Relaxed crystal structures

KSeO2F (P21/m), relaxed in HSE06:
{"group": "P2_1/m", "cell": {"a": 4.535, "b": 6.11, "c": 7.348, "beta": 107.48}, "sites": [["K", "2e", 0.1625, 0.25, 0.3308], ["Se", "2e", 0.4254, 0.25, 0.8403], ["O", "4f", 0.3523, 0.0355, 0.7012], ["F", "2e", 0.0666, 0.25, 0.912]]}

KBrO3 (R3m), relaxed in HSE06:
{"group": "R3m", "cell": {"a": 6.01, "c": 8.591}, "sites": [["K", "3a", 0, 0, 0], ["Br", "3a", 0, 0, 0.5044], ["O", "9b", 0.1443, -0.1443, 0.4255]]}

KIO3 (R3m), relaxed in HSE06:
{"group": "R3m", "cell": {"a": 6.283, "c": 8.097}, "sites": [["K", "3a", 0, 0, 0], ["I", "3a", 0, 0, 0.513], ["O", "9b", 0.1467, -0.1467, 0.4092]]}

KBrF4 (I4/mcm), relaxed in HSE06:
{"group": "I4/mcm", "cell": {"a": 6.265, "c": 11.217}, "sites": [["K", "4a", 0, 0, 0.25], ["Br", "4d", 0, 0.5, 0], ["F", "16l", 0.1512, 0.6512, 0.1196]]}

K3Cl2F5 (P-3m1), relaxed in HSE06:
{"group": "P-3m1", "cell": {"a": 4.166, "c": 14.81}, "sites": [["K", "1a", 0, 0, 0], ["K", "2d", "2/3", "1/3", 0.4036], ["Cl", "2d", "1/3", "2/3", 0.2025], ["F", "2d", "1/3", "2/3", 0.0774], ["F", "2d", "1/3", "2/3", 0.3275], ["F", "1b", 0, 0, 0.5]]}

KClF4 (I4/mcm), relaxed in HSE06:
{"group": "I4/mcm", "cell": {"a": 6.193, "c": 10.865}, "sites": [["K", "4a", 0, 0, 0.25], ["Cl", "4d", 0, 0.5, 0], ["F", "16l", 0.1447, 0.6447, 0.1164]]}

KH2ClF6 (C2/m), relaxed in HSE06:
{"group": "C2/m", "cell": {"a": 12.158, "b": 4.353, "c": 6.988, "beta": 100.87}, "sites": [["K", "2a", 0, 0, 0], ["Cl", "2d", 0, 0.5, 0.5], ["F", "4i", 0.1481, 0.5, 0.5122], ["F", "4i", 0.0208, 0.5, 0.7603], ["F", "4i", 0.2073, 0, 0.1741], ["H", "4i", 0.2613, 0, 0.2903]]}

KH2ClF6 (P-1), relaxed in HSE06:
{"group": "P-1", "cell": {"a": 7.625, "b": 4.735, "c": 5.208, "alpha": 95.86, "beta": 115.78, "gamma": 108.17}, "sites": [["K", "1a", 0, 0, 0], ["Cl", "1e", 0.5, 0.5, 0], ["F", "2i", 0.4784, 0.2543, 0.2391], ["F", "2i", 0.7605, 0.7494, 0.2805], ["F", "2i", 0.8057, 0.3707, 0.7225], ["H", "2i", 0.6855, 0.3228, 0.5337]]}

K2(ClF4)(HF2) (C2/m), relaxed in HSE06:
{"group": "C2/m", "cell": {"a": 6.682, "b": 5.657, "c": 8.868, "beta": 109.01}, "sites": [["K", "4i", 0.4018, 0, 0.1965], ["H", "2a", 0, 0, 0], ["Cl", "2c", 0, 0, 0.5], ["F", "4g", 0, 0.1993, 0], ["F", "4i", 0.1558, 0, 0.7072], ["F", "4i", 0.2355, 0, 0.4467]]}

K2(ClF4)(HF2) (P-1), relaxed in HSE06:
{"group": "P-1", "cell": {"a": 4.269, "b": 4.994, "c": 9.528, "alpha": 72.47, "beta": 112.65, "gamma": 104.16}, "sites": [["K", "2i", 0.4621, 0.5258, 0.1965], ["H", "1a", 0, 0, 0], ["Cl", "1b", 0, 0, 0.5], ["F", "2i", 0.114, 0.2316, -0.0287], ["F", "2i", 0.6135, -0.0349, 0.3375], ["F", "2i", 0.104, 0.3553, 0.3985]]}

K2(ClF4)(HF2) (C2/m), relaxed in HSE06:
{"group": "C2/m", "cell": {"a": 6.949, "b": 5.826, "c": 9.034, "beta": 106.76}, "sites": [["K", "4i", 0.253, 0, 0.8125], ["H", "2a", 0, 0, 0], ["Cl", "2d", 0, 0.5, 0.5], ["F", "4g", 0, 0.194, 0], ["F", "8j", 0.0286, 0.2849, 0.3666]]}

K2(ClF4)(HF2) (P4/mbm), relaxed in HSE06:
{"group": "P4/mbm", "cell": {"a": 5.929, "c": 8.993}, "sites": [["K", "4e", 0, 0, 0.1872], ["H", "2d", 0, 0.5, 0], ["Cl", "2c", 0, 0.5, 0.5], ["F", "4g", 0.3643, 0.8643, 0], ["F", "8k", 0.1499, 0.6499, 0.3586]]}

K2(ClF4)(HF2) (P21/c), relaxed in HSE06:
{"group": "P2_1/c", "cell": {"a": 9.095, "b": 5.772, "c": 6.603, "beta": 105.29}, "sites": [["K", "4e", 0.1896, 0.0026, 0.3899], ["H", "2a", 0, 0, 0], ["Cl", "2b", 0.5, 0, 0], ["F", "4e", -0.0026, 0.1956, 0.0016], ["F", "4e", 0.3614, 0.1391, 0.1066], ["F", "4e", 0.3495, -0.1296, -0.1987]]}
